Relaxed structures: Pnma Ni2Si(100) on P4/nmm BiOI(001)

5 cells of Ni2Si(100) on 8 of BiOI(001), with [011] along [100]; the film is strained by +2.1% and −3.4% in the plane and +1.2% along its normal. The learned potential PET-MAD placed the film on the substrate, for up to three pairs of terminations. DFT then relaxed up to 6 Å on each side of the interface, with the rest of the substrate held and the rest of the film rigid, and the same atoms of each slab alone.

The interface (32 Bi, 32 I, 100 Ni, 32 O and 50 Si atoms), relaxed in r2SCAN+rVV10:
246
Lattice="7.9895 0 0 0 15.979 0 0 0 43.2" pbc="T T F"
I 1.996 0.003 7.114
I 5.991 0.003 7.114
I 1.996 3.998 7.114
I 5.991 3.998 7.114
I 1.996 7.993 7.114
I 5.991 7.993 7.114
I 1.996 11.988 7.114
I 5.991 11.988 7.114
Bi 3.992 1.995 8.972
Bi 7.986 1.995 8.972
Bi 3.992 5.989 8.972
Bi 7.986 5.989 8.972
Bi 3.992 9.984 8.972
Bi 7.986 9.984 8.972
Bi 3.992 13.979 8.972
Bi 7.986 13.979 8.972
O 0 0 10.19
O 3.995 0 10.19
O 1.997 1.996 10.189
O 5.992 1.996 10.189
O 0 3.994 10.19
O 3.995 3.994 10.19
O 1.997 5.99 10.189
O 5.992 5.99 10.189
O 0 7.989 10.19
O 3.995 7.989 10.19
O 1.997 9.985 10.189
O 5.992 9.985 10.189
O 0 11.984 10.19
O 3.995 11.984 10.19
O 1.997 13.98 10.189
O 5.992 13.98 10.189
Bi 1.997 0 11.409
Bi 5.992 0 11.409
Bi 1.997 3.995 11.409
Bi 5.992 3.995 11.409
Bi 1.997 7.989 11.409
Bi 5.992 7.989 11.409
Bi 1.997 11.984 11.409
Bi 5.992 11.984 11.409
I 0 1.997 13.252
I 3.995 1.997 13.252
I 0 5.992 13.252
I 3.995 5.992 13.252
I 0 9.987 13.252
I 3.995 9.987 13.252
I 0 13.982 13.252
I 3.995 13.982 13.252
I 1.997 0 16.354
I 5.992 0 16.354
I 1.997 3.995 16.354
I 5.992 3.995 16.354
I 1.997 7.989 16.354
I 5.992 7.989 16.354
I 1.997 11.984 16.354
I 5.992 11.984 16.354
Bi 0 1.997 18.197
Bi 3.995 1.997 18.197
Bi 0 5.992 18.197
Bi 3.995 5.992 18.197
Bi 0 9.987 18.197
Bi 3.995 9.987 18.197
Bi 0 13.982 18.197
Bi 3.995 13.982 18.197
O 0.003 0.006 19.408
O 3.995 -0.001 19.407
O 1.971 2.018 19.424
O 5.976 2.016 19.427
O 3.963 4 19.447
O 7.973 4.011 19.438
O 1.991 6 19.443
O 5.996 6.005 19.439
O 5.979 9.943 19.427
O 1.994 9.95 19.432
O 0.02 11.971 19.405
O 4.013 11.968 19.413
O 2.024 13.977 19.404
O 6.012 13.97 19.409
O 3.986 7.976 19.466
O 7.988 7.977 19.474
Bi 5.98 0.01 20.622
Bi 2.02 3.998 20.635
Bi 1.997 7.99 20.638
Bi 5.982 7.979 20.632
Bi 1.988 11.976 20.626
Bi 5.968 11.991 20.626
Bi 1.982 15.975 20.61
Bi 6.025 4.002 20.657
I 7.96 10.072 22.445
I 3.802 1.893 22.471
I 0.198 13.979 22.466
I 7.746 1.909 22.635
I 4.016 5.846 22.631
I 3.92 10.068 22.617
I 4.257 13.976 22.565
I 7.953 6.04 22.83
Ni 6.509 7.334 24.743
Ni 3.019 1.225 24.795
Ni 4.555 4.457 24.792
Ni 7.686 10.733 24.824
Ni 1.209 14.034 24.79
Ni 6.766 1.365 25.07
Ni 3.476 10.841 25.065
Ni 5.07 14.064 25.065
Ni 0.311 4.602 25.16
Ni 1.828 7.683 25.245
Si 1.433 11.938 25.689
Si 3.033 15.114 25.721
Si 6.991 15.16 25.744
Si 4.697 2.371 25.78
Si 5.391 11.881 25.76
Ni 0.974 0.218 25.942
Si 0.623 2.408 25.928
Ni 2.577 3.402 25.936
Si 6.236 5.492 25.931
Ni 4.181 6.658 25.878
Si 7.835 8.719 25.88
Ni 5.702 9.657 25.889
Si 2.227 5.571 26.012
Si 3.667 8.787 26.015
Ni 7.308 12.959 25.954
Ni 4.973 0.19 26.389
Ni 3.338 12.941 26.405
Ni 6.583 3.376 26.502
Ni 1.696 9.825 26.492
Ni 0.177 6.555 26.626
Ni 1.167 14.051 27.147
Ni 2.796 1.277 27.153
Ni 4.362 4.508 27.166
Ni 5.996 7.631 27.152
Ni 7.49 10.856 27.166
Ni 7.241 1.024 27.52
Ni 4.043 10.639 27.512
Ni 5.616 13.822 27.495
Ni 0.856 4.22 27.563
Ni 2.451 7.424 27.594
Ni 4.985 2.166 28.117
Ni 1.755 11.772 28.093
Ni 3.373 14.947 28.069
Ni 6.576 5.343 28.224
Ni 0.176 8.572 28.197
Si 1.289 0.009 28.33
Si 6.053 9.601 28.337
Si 7.66 12.808 28.334
Si 2.896 3.2 28.351
Si 4.484 6.422 28.353
Si 3.722 12.78 28.646
Si 5.335 15.957 28.628
Si 6.936 3.161 28.729
Si 2.128 9.607 28.711
Si 0.525 6.394 28.82
Ni 0.993 2.148 29.013
Ni 2.584 5.355 29.014
Ni 4.169 8.574 29.01
Ni 5.761 11.764 29.01
Ni 7.369 14.945 29.013
Ni 3.284 1.009 29.555
Ni 4.842 4.211 29.573
Ni 6.427 7.436 29.577
Ni 0.056 10.641 29.566
Ni 1.676 13.812 29.552
Ni 6.652 1.296 30.006
Ni 0.281 4.49 30.033
Ni 1.89 7.734 30.037
Ni 3.47 10.928 30
Ni 5.051 14.113 29.991
Ni 0.964 0.173 30.645
Ni 2.562 3.369 30.645
Ni 4.16 6.565 30.645
Ni 5.758 9.76 30.645
Ni 7.356 12.956 30.645
Si 4.631 2.34 30.852
Si 6.229 5.536 30.852
Si 7.827 8.732 30.852
Si 1.435 11.928 30.852
Si 3.033 15.123 30.852
Si 0.636 2.34 31.252
Si 2.234 5.535 31.252
Si 3.832 8.731 31.252
Si 5.43 11.927 31.252
Si 7.027 15.123 31.252
Ni 4.954 0.175 31.467
Ni 6.552 3.371 31.467
Ni 0.161 6.567 31.467
Ni 1.759 9.763 31.467
Ni 3.357 12.959 31.467
Ni 2.719 1.294 32.023
Ni 4.317 4.49 32.023
Ni 5.915 7.686 32.023
Ni 7.512 10.882 32.023
Ni 1.121 14.078 32.023
Ni 7.168 1.069 32.473
Ni 0.776 4.265 32.473
Ni 2.374 7.461 32.473
Ni 3.972 10.657 32.473
Ni 5.57 13.853 32.473
Ni 4.967 2.171 33.13
Ni 6.565 5.367 33.13
Ni 0.173 8.562 33.13
Ni 1.771 11.758 33.13
Ni 3.369 14.954 33.13
Si 1.298 0.01 33.266
Si 2.896 3.205 33.266
Si 4.494 6.401 33.266
Si 6.092 9.597 33.266
Si 7.69 12.793 33.266
Si 5.276 0.021 33.783
Ni 0.974 2.169 33.797
Si 6.873 3.216 33.783
Ni 2.572 5.365 33.797
Si 0.482 6.412 33.783
Ni 4.17 8.56 33.797
Si 2.08 9.608 33.783
Ni 5.768 11.756 33.797
Si 3.678 12.804 33.783
Ni 7.366 14.952 33.797
Ni 3.169 1.074 34.525
Ni 4.767 4.27 34.525
Ni 6.365 7.465 34.525
Ni 7.963 10.661 34.525
Ni 1.571 13.857 34.525
Ni 6.862 1.224 34.968
Ni 0.471 4.42 34.968
Ni 2.069 7.615 34.968
Ni 3.667 10.811 34.968
Ni 5.264 14.007 34.968
Ni 1.022 0.151 35.536
Ni 2.62 3.347 35.536
Ni 4.218 6.543 35.536
Ni 5.816 9.739 35.536
Ni 7.414 12.934 35.536
Si 4.69 2.309 35.689
Si 6.288 5.505 35.689
Si 7.886 8.7 35.689
Si 1.494 11.896 35.689
Si 3.092 15.092 35.689
Ni 4.999 0.157 36.12
Si 0.656 2.331 36.09
Ni 6.597 3.353 36.12
Si 2.254 5.527 36.09
Ni 0.205 6.549 36.12
Si 3.852 8.723 36.09
Ni 1.803 9.745 36.12
Si 5.449 11.918 36.09
Ni 3.401 12.941 36.12
Si 7.047 15.114 36.09

The strained slab of Pnma Ni2Si(100) alone (100 Ni and 50 Si atoms), relaxed in r2SCAN+rVV10:
150
Lattice="7.9895 0 0 0 15.979 0 0 0 25.6" pbc="T T F"
Ni 2.88 1.205 7.136
Ni 4.478 4.401 7.136
Ni 6.076 7.596 7.136
Ni 7.674 10.792 7.136
Ni 1.283 13.987 7.136
Ni 6.688 1.296 7.442
Ni 0.297 4.492 7.442
Ni 1.895 7.689 7.442
Ni 3.493 10.884 7.442
Ni 5.091 14.08 7.442
Si 0.614 2.336 7.977
Si 4.646 2.319 7.967
Si 2.211 5.533 7.98
Si 6.245 5.514 7.967
Si 3.809 8.729 7.98
Si 7.843 8.71 7.967
Si 1.451 11.906 7.968
Si 5.407 11.925 7.979
Si 3.049 15.102 7.967
Si 7.004 15.121 7.984
Ni 0.947 0.174 8.257
Ni 2.545 3.371 8.257
Ni 4.143 6.566 8.257
Ni 5.741 9.762 8.257
Ni 7.339 12.958 8.257
Ni 4.938 0.177 8.697
Ni 6.537 3.372 8.697
Ni 0.145 6.568 8.697
Ni 1.743 9.763 8.697
Ni 3.341 12.959 8.697
Ni 2.759 1.26 9.498
Ni 4.358 4.455 9.498
Ni 5.955 7.651 9.498
Ni 7.553 10.847 9.498
Ni 1.162 14.043 9.498
Ni 7.257 1.006 9.861
Ni 0.865 4.202 9.861
Ni 2.463 7.398 9.861
Ni 4.061 10.594 9.861
Ni 5.659 13.79 9.861
Ni 4.984 2.145 10.353
Ni 6.582 5.34 10.352
Ni 0.191 8.536 10.353
Ni 1.789 11.732 10.353
Ni 3.386 14.928 10.353
Si 2.893 3.189 10.654
Si 4.492 6.384 10.654
Si 6.09 9.58 10.654
Si 7.687 12.776 10.654
Si 1.296 15.972 10.654
Si 6.949 3.159 10.927
Si 0.557 6.355 10.926
Si 2.155 9.551 10.927
Si 3.753 12.747 10.927
Si 5.35 15.943 10.927
Ni 0.993 2.141 11.337
Ni 2.591 5.337 11.337
Ni 4.189 8.532 11.337
Ni 5.787 11.728 11.337
Ni 7.385 14.924 11.337
Ni 3.308 0.989 11.87
Ni 4.906 4.184 11.87
Ni 6.504 7.38 11.87
Ni 0.112 10.576 11.87
Ni 1.71 13.771 11.87
Ni 6.652 1.311 12.311
Ni 0.26 4.507 12.31
Ni 1.858 7.702 12.31
Ni 3.456 10.898 12.311
Ni 5.054 14.094 12.311
Ni 0.966 0.155 12.953
Ni 2.564 3.351 12.953
Ni 4.162 6.547 12.953
Ni 5.76 9.743 12.953
Ni 7.358 12.938 12.953
Si 4.633 2.322 13.159
Si 6.231 5.518 13.159
Si 7.829 8.714 13.159
Si 1.437 11.91 13.159
Si 3.035 15.106 13.159
Si 0.637 2.322 13.559
Si 2.235 5.518 13.559
Si 3.833 8.714 13.559
Si 5.431 11.909 13.559
Si 7.029 15.105 13.559
Ni 4.956 0.158 13.775
Ni 6.554 3.354 13.775
Ni 0.162 6.549 13.775
Ni 1.76 9.745 13.775
Ni 3.358 12.941 13.775
Ni 2.72 1.277 14.33
Ni 4.318 4.472 14.33
Ni 5.916 7.668 14.33
Ni 7.514 10.864 14.33
Ni 1.122 14.06 14.33
Ni 7.17 1.052 14.781
Ni 0.778 4.248 14.781
Ni 2.376 7.443 14.781
Ni 3.974 10.639 14.781
Ni 5.572 13.835 14.781
Ni 4.968 2.153 15.438
Ni 6.566 5.349 15.438
Ni 0.175 8.545 15.438
Ni 1.773 11.741 15.438
Ni 3.371 14.936 15.438
Si 2.898 3.188 15.574
Si 4.496 6.384 15.574
Si 6.094 9.579 15.574
Si 7.692 12.775 15.574
Si 1.3 15.971 15.574
Si 5.277 0.003 16.091
Ni 0.976 2.151 16.104
Si 6.875 3.199 16.091
Ni 2.574 5.347 16.104
Si 0.483 6.394 16.091
Ni 4.172 8.543 16.104
Si 2.081 9.59 16.091
Ni 5.769 11.739 16.104
Si 3.679 12.786 16.091
Ni 7.367 14.934 16.104
Ni 3.17 1.056 16.832
Ni 4.768 4.252 16.832
Ni 6.366 7.448 16.832
Ni 7.964 10.643 16.832
Ni 1.573 13.839 16.832
Ni 6.864 1.206 17.276
Ni 0.472 4.402 17.276
Ni 2.07 7.598 17.276
Ni 3.668 10.794 17.276
Ni 5.266 13.989 17.276
Ni 1.024 0.134 17.843
Ni 2.622 3.329 17.843
Ni 4.22 6.525 17.843
Ni 5.818 9.721 17.843
Ni 7.415 12.917 17.843
Si 4.691 2.291 17.997
Si 6.289 5.487 17.997
Si 7.887 8.683 17.997
Si 1.496 11.878 17.997
Si 3.094 15.074 17.997
Ni 5 0.14 18.428
Si 0.657 2.313 18.397
Ni 6.598 3.336 18.428
Si 2.255 5.509 18.397
Ni 0.206 6.531 18.428
Si 3.853 8.705 18.397
Ni 1.804 9.727 18.428
Si 5.451 11.901 18.397
Ni 3.402 12.923 18.428
Si 7.049 15.096 18.397

The interface (32 Bi, 32 I, 100 Ni, 32 O and 50 Si atoms), relaxed in r2SCAN+rVV10:
246
Lattice="7.9895 0 0 0 15.979 0 0 0 43.2" pbc="T T F"
I 1.996 0.003 6.93
I 5.991 0.003 6.93
I 1.996 3.998 6.93
I 5.991 3.998 6.93
I 1.996 7.993 6.93
I 5.991 7.993 6.93
I 1.996 11.988 6.93
I 5.991 11.988 6.93
Bi 3.992 1.995 8.788
Bi 7.986 1.995 8.788
Bi 3.992 5.989 8.788
Bi 7.986 5.989 8.788
Bi 3.992 9.984 8.788
Bi 7.986 9.984 8.788
Bi 3.992 13.979 8.788
Bi 7.986 13.979 8.788
O 0 0 10.006
O 3.995 0 10.006
O 1.997 1.996 10.005
O 5.992 1.996 10.005
O 0 3.994 10.006
O 3.995 3.994 10.006
O 1.997 5.99 10.005
O 5.992 5.99 10.005
O 0 7.989 10.006
O 3.995 7.989 10.006
O 1.997 9.985 10.005
O 5.992 9.985 10.005
O 0 11.984 10.006
O 3.995 11.984 10.006
O 1.997 13.98 10.005
O 5.992 13.98 10.005
Bi 1.997 0 11.225
Bi 5.992 0 11.225
Bi 1.997 3.995 11.225
Bi 5.992 3.995 11.225
Bi 1.997 7.989 11.225
Bi 5.992 7.989 11.225
Bi 1.997 11.984 11.225
Bi 5.992 11.984 11.225
I 0 1.997 13.068
I 3.995 1.997 13.068
I 0 5.992 13.068
I 3.995 5.992 13.068
I 0 9.987 13.068
I 3.995 9.987 13.068
I 0 13.982 13.068
I 3.995 13.982 13.068
I 1.997 0 16.17
I 5.992 0 16.17
I 1.997 3.995 16.17
I 5.992 3.995 16.17
I 1.997 7.989 16.17
I 5.992 7.989 16.17
I 1.997 11.984 16.17
I 5.992 11.984 16.17
Bi 0 1.997 18.013
Bi 3.995 1.997 18.013
Bi 0 5.992 18.013
Bi 3.995 5.992 18.013
Bi 0 9.987 18.013
Bi 3.995 9.987 18.013
Bi 0 13.982 18.013
Bi 3.995 13.982 18.013
O 4.002 0.018 19.239
O 2.017 1.998 19.24
O 6.009 2.001 19.244
O 2.005 5.958 19.231
O 5.995 5.971 19.225
O 0.029 7.977 19.219
O 4.01 7.988 19.227
O 2.015 9.987 19.239
O 6.01 9.983 19.219
O 0.02 11.977 19.241
O 3.988 11.99 19.233
O 1.986 13.977 19.242
O 5.991 13.986 19.227
O 0.022 3.964 19.257
O 4.011 3.999 19.264
O 0.008 15.97 19.251
Bi 2.016 -0.001 20.439
Bi 5.987 3.995 20.438
Bi 1.98 7.983 20.447
Bi 1.997 11.979 20.442
Bi 5.975 11.99 20.441
Bi 1.987 3.998 20.451
Bi 5.994 7.992 20.451
Bi 5.999 15.975 20.466
I 0.005 5.946 22.27
I 4.004 6.115 22.33
I 7.876 13.856 22.319
I 3.929 14.002 22.281
I 0.174 1.824 22.415
I 0.137 9.827 22.416
I 4.208 10.021 22.353
I 4.17 2.114 22.472
Ni 3.937 6.958 24.736
Ni 5.457 10.265 24.695
Ni 7.159 13.44 24.728
Ni 0.727 0.736 24.771
Ni 2.331 3.828 24.834
Ni 4.639 2.655 25.132
Ni 7.85 9.098 25.063
Ni 6.255 5.897 25.407
Si 1.934 8.014 25.399
Si 5.84 8.102 25.448
Ni 3.044 15.473 25.416
Si 6.704 1.672 25.502
Si 0.332 4.855 25.474
Si 3.498 11.253 25.489
Si 7.436 11.281 25.52
Ni 1.449 12.304 25.454
Si 5.145 14.438 25.451
Si 1.041 14.517 25.527
Si 2.651 1.685 25.64
Si 4.275 4.836 25.635
Ni 2.239 5.878 26.148
Ni 3.832 9.06 26.107
Ni 5.454 12.28 26.105
Ni 7.032 15.493 26.13
Ni 0.635 2.721 26.201
Ni 1.599 10.135 26.548
Ni 4.833 0.63 26.59
Ni 6.38 3.775 26.562
Ni 0.048 7.076 26.551
Ni 3.292 13.369 26.609
Ni 6.218 9.882 27.032
Ni 1.339 0.333 27.122
Ni 3.01 3.499 27.144
Ni 4.561 6.745 27.103
Ni 7.752 13.137 27.111
Ni 2.289 7.86 27.728
Ni 3.921 11.034 27.745
Ni 7.091 1.466 27.777
Ni 0.708 4.672 27.778
Si 6.623 5.721 27.811
Si 1.823 12.077 27.825
Ni 5.497 14.252 27.751
Si 3.41 15.288 27.841
Si 5.014 2.505 27.88
Si 0.221 8.903 27.883
Si 2.667 5.687 28.329
Si 4.266 8.864 28.294
Si 5.869 12.068 28.295
Si 7.458 15.259 28.323
Si 1.06 2.491 28.371
Ni 3.111 1.442 28.531
Ni 4.731 4.672 28.522
Ni 6.312 7.849 28.53
Ni 7.913 11.051 28.524
Ni 1.53 14.226 28.527
Ni 5.354 0.335 29.088
Ni 6.947 3.547 29.081
Ni 0.559 6.74 29.081
Ni 2.171 9.928 29.071
Ni 3.774 13.109 29.089
Ni 5.643 10.182 29.548
Ni 0.843 0.586 29.578
Ni 2.462 3.796 29.578
Ni 4.04 6.995 29.567
Ni 7.237 13.373 29.569
Ni 4.711 2.656 30.171
Ni 6.308 5.852 30.171
Ni 7.906 9.047 30.171
Ni 1.515 12.243 30.171
Ni 3.113 15.439 30.171
Si 6.779 1.627 30.377
Si 0.388 4.823 30.377
Si 1.986 8.019 30.377
Si 3.584 11.215 30.377
Si 5.181 14.41 30.377
Si 2.784 1.627 30.778
Si 4.382 4.823 30.778
Si 5.98 8.018 30.778
Si 7.578 11.214 30.778
Si 1.186 14.41 30.778
Ni 0.715 2.657 30.982
Ni 2.313 5.853 30.982
Ni 3.911 9.049 30.982
Ni 5.509 12.245 30.982
Ni 7.107 15.441 30.982
Ni 4.869 0.58 31.539
Ni 6.467 3.776 31.539
Ni 0.075 6.972 31.539
Ni 1.673 10.168 31.539
Ni 3.271 13.364 31.539
Ni 1.324 0.358 32.02
Ni 2.921 3.554 32.02
Ni 4.519 6.749 32.02
Ni 6.117 9.945 32.02
Ni 7.715 13.141 32.02
Ni 7.096 1.467 32.622
Ni 0.705 4.663 32.622
Ni 2.303 7.859 32.622
Ni 3.901 11.054 32.622
Ni 5.499 14.25 32.622
Si 5.019 2.505 32.757
Si 6.617 5.701 32.757
Si 0.225 8.897 32.757
Si 1.823 12.093 32.757
Si 3.421 15.289 32.757
Si 0.997 2.521 33.309
Si 2.595 5.717 33.309
Si 4.193 8.913 33.309
Si 5.791 12.109 33.309
Si 7.389 15.305 33.309
Ni 3.077 1.479 33.375
Ni 4.675 4.675 33.375
Ni 6.273 7.871 33.375
Ni 7.87 11.066 33.375
Ni 1.479 14.262 33.375
Ni 5.323 0.356 33.987
Ni 6.921 3.552 33.987
Ni 0.529 6.748 33.987
Ni 2.127 9.944 33.987
Ni 3.725 13.139 33.987
Ni 0.888 0.58 34.521
Ni 2.486 3.775 34.521
Ni 4.084 6.971 34.521
Ni 5.682 10.167 34.521
Ni 7.28 13.363 34.521
Ni 4.644 2.696 34.986
Ni 6.241 5.892 34.986
Ni 7.839 9.088 34.986
Ni 1.448 12.284 34.986
Ni 3.046 15.479 34.986
Si 6.629 1.704 35.589
Si 0.237 4.9 35.589
Si 1.835 8.096 35.589
Si 3.433 11.292 35.589
Si 5.031 14.488 35.589
Si 2.712 1.667 35.693
Ni 0.636 2.704 35.688
Si 4.309 4.863 35.693
Ni 2.233 5.899 35.688
Si 5.907 8.059 35.693
Ni 3.831 9.095 35.688
Si 7.505 11.255 35.693
Ni 5.429 12.291 35.688
Si 1.114 14.45 35.693
Ni 7.027 15.487 35.688
Ni 4.727 0.657 36.324
Ni 6.325 3.853 36.324
Ni 7.923 7.049 36.324
Ni 1.531 10.245 36.324
Ni 3.129 13.441 36.324

The strained slab of Pnma Ni2Si(100) alone (100 Ni and 50 Si atoms), relaxed in r2SCAN+rVV10:
150
Lattice="7.9895 0 0 0 15.979 0 0 0 25.6" pbc="T T F"
Ni 0.774 0.635 6.987
Ni 2.372 3.831 6.987
Ni 3.97 7.027 6.987
Ni 5.568 10.222 6.987
Ni 7.166 13.418 6.987
Si 6.776 1.631 7.616
Si 2.686 1.678 7.62
Si 0.385 4.827 7.616
Si 4.284 4.873 7.62
Si 1.983 8.023 7.616
Si 5.882 8.069 7.62
Si 3.581 11.219 7.616
Si 7.48 11.265 7.62
Si 5.178 14.414 7.616
Si 1.088 14.461 7.62
Ni 4.691 2.674 7.662
Ni 6.289 5.87 7.662
Ni 7.887 9.066 7.662
Ni 1.495 12.261 7.662
Ni 3.093 15.457 7.662
Ni 0.705 2.669 8.309
Ni 2.302 5.864 8.309
Ni 3.9 9.06 8.309
Ni 5.498 12.256 8.309
Ni 7.096 15.452 8.309
Ni 4.929 0.556 8.82
Ni 6.527 3.752 8.82
Ni 0.135 6.947 8.82
Ni 1.733 10.143 8.82
Ni 3.331 13.339 8.82
Ni 1.438 0.302 9.354
Ni 3.035 3.498 9.354
Ni 4.633 6.693 9.354
Ni 6.231 9.889 9.354
Ni 7.829 13.085 9.354
Ni 7.153 1.439 9.934
Ni 0.761 4.635 9.934
Ni 2.359 7.83 9.934
Ni 3.957 11.026 9.934
Ni 5.555 14.222 9.934
Si 5.071 2.48 10.06
Si 6.669 5.676 10.06
Si 0.277 8.872 10.06
Si 1.875 12.068 10.06
Si 3.473 15.264 10.06
Si 1.134 2.45 10.495
Si 2.732 5.646 10.495
Si 4.33 8.842 10.495
Si 5.928 12.038 10.495
Si 7.526 15.233 10.495
Ni 3.185 1.426 10.771
Ni 4.782 4.621 10.771
Ni 6.38 7.817 10.771
Ni 7.978 11.013 10.771
Ni 1.587 14.209 10.771
Ni 5.436 0.304 11.318
Ni 7.034 3.5 11.318
Ni 0.642 6.695 11.318
Ni 2.24 9.891 11.318
Ni 3.838 13.087 11.318
Ni 0.88 0.581 11.802
Ni 2.478 3.777 11.802
Ni 4.076 6.972 11.802
Ni 5.673 10.168 11.802
Ni 7.271 13.364 11.802
Ni 4.755 2.635 12.402
Ni 6.353 5.83 12.402
Ni 7.951 9.026 12.402
Ni 1.559 12.222 12.402
Ni 3.157 15.418 12.402
Si 6.824 1.606 12.608
Si 0.432 4.802 12.608
Si 2.03 7.998 12.608
Si 3.628 11.194 12.608
Si 5.226 14.389 12.608
Si 2.829 1.606 13.008
Si 4.426 4.801 13.008
Si 6.024 7.997 13.008
Si 7.622 11.193 13.008
Si 1.231 14.389 13.008
Ni 0.76 2.636 13.213
Ni 2.358 5.832 13.213
Ni 3.956 9.028 13.213
Ni 5.554 12.224 13.213
Ni 7.152 15.419 13.213
Ni 4.913 0.559 13.77
Ni 6.511 3.755 13.77
Ni 0.12 6.951 13.77
Ni 1.718 10.147 13.77
Ni 3.316 13.342 13.77
Ni 1.368 0.337 14.251
Ni 2.966 3.533 14.251
Ni 4.564 6.728 14.251
Ni 6.162 9.924 14.251
Ni 7.76 13.12 14.251
Ni 7.141 1.446 14.853
Ni 0.749 4.642 14.853
Ni 2.347 7.838 14.853
Ni 3.945 11.033 14.853
Ni 5.543 14.229 14.853
Si 5.064 2.484 14.988
Si 6.661 5.68 14.988
Si 0.27 8.876 14.988
Si 1.868 12.072 14.988
Si 3.466 15.267 14.988
Si 1.042 2.5 15.539
Si 2.64 5.696 15.539
Si 4.238 8.892 15.539
Si 5.836 12.088 15.539
Si 7.434 15.284 15.539
Ni 3.121 1.458 15.606
Ni 4.719 4.654 15.606
Ni 6.317 7.85 15.606
Ni 7.915 11.045 15.606
Ni 1.523 14.241 15.606
Ni 5.368 0.335 16.218
Ni 6.965 3.531 16.218
Ni 0.574 6.727 16.218
Ni 2.172 9.922 16.218
Ni 3.77 13.118 16.218
Ni 0.933 0.558 16.752
Ni 2.53 3.754 16.752
Ni 4.128 6.95 16.752
Ni 5.726 10.146 16.752
Ni 7.324 13.342 16.752
Ni 4.688 2.675 17.217
Ni 6.286 5.871 17.217
Ni 7.884 9.067 17.217
Ni 1.492 12.263 17.217
Ni 3.09 15.458 17.217
Si 6.673 1.683 17.82
Si 0.282 4.879 17.82
Si 1.879 8.075 17.82
Si 3.477 11.271 17.82
Si 5.075 14.467 17.82
Si 2.756 1.646 17.924
Ni 0.68 2.683 17.919
Si 4.354 4.842 17.924
Ni 2.278 5.878 17.919
Si 5.952 8.038 17.924
Ni 3.876 9.074 17.919
Si 7.55 11.233 17.924
Ni 5.474 12.27 17.919
Si 1.158 14.429 17.924
Ni 7.072 15.466 17.919
Ni 4.772 0.636 18.555
Ni 6.37 3.832 18.555
Ni 7.967 7.028 18.555
Ni 1.576 10.224 18.555
Ni 3.174 13.419 18.555
